Relaxed structures: P-421m BaSe3(100) on P63/mmc WSe2(0001)

2 cells of BaSe3(100) on 7 of WSe2(0001), with [011] along [5-4-10]; the film is strained by +3.5% and +3.2% in the plane and −2.9% along its normal. The learned potential PET-MAD placed the film on the substrate, for up to three pairs of terminations. DFT then relaxed up to 6 Å on each side of the interface, with the rest of the substrate held and the rest of the film rigid, and the same atoms of each slab alone.

The strained slab of P-421m BaSe3(100) alone (14 Ba and 42 Se atoms), relaxed in r2SCAN+rVV10:
56
Lattice="-1.6497 8.5719 0 -6.5986 -5.7146 0 0 0 38.4" pbc="T T F"
Se -1.786 0.834 7.146
Se -5.91 2.264 7.145
Se -3.537 -0.143 8.382
Se -7.659 1.284 8.382
Ba -5.654 -3.786 8.799
Ba -3.18 3.356 8.799
Se -2.84 -2.053 9.713
Se -6.964 -0.626 9.714
Se -1.51 1.313 10.816
Se -5.634 2.742 10.816
Ba -4.401 -0.178 12.053
Ba -1.926 6.964 12.052
Se -6.392 -3.442 12.173
Se -3.918 3.701 12.172
Se -7.173 -1.62 13.467
Se -4.699 5.523 13.467
Se -1.985 0.579 14.291
Se -6.109 2.008 14.291
Ba -5.673 -3.665 15.652
Se -3.707 -0.35 15.651
Se -7.831 1.078 15.651
Ba -3.199 3.479 15.652
Se -2.935 -2.138 17.017
Se -7.059 -0.709 17.017
Se -1.526 1.376 17.837
Se -5.65 2.804 17.837
Se -6.402 -3.412 19.199
Ba -4.435 -0.091 19.201
Se -3.928 3.731 19.199
Ba -1.96 7.053 19.201
Se -7.173 -1.62 20.564
Se -4.699 5.523 20.564
Se -1.985 0.579 21.387
Se -6.109 2.008 21.387
Ba -5.673 -3.665 22.749
Se -3.707 -0.35 22.748
Se -7.831 1.078 22.748
Ba -3.199 3.479 22.749
Se -2.935 -2.138 24.114
Se -7.059 -0.709 24.114
Se -1.526 1.376 24.934
Se -5.65 2.804 24.934
Se -6.392 -3.37 26.227
Se -3.918 3.773 26.227
Ba -4.369 -0.037 26.338
Ba -1.894 7.106 26.338
Se -7.142 -1.548 27.588
Se -4.668 5.596 27.588
Se -1.965 0.469 28.698
Se -6.089 1.898 28.698
Ba -5.585 -3.565 29.594
Ba -3.11 3.579 29.594
Se -3.677 -0.619 30.023
Se -7.801 0.809 30.023
Se -2.936 -2.475 31.273
Se -7.06 -1.047 31.273
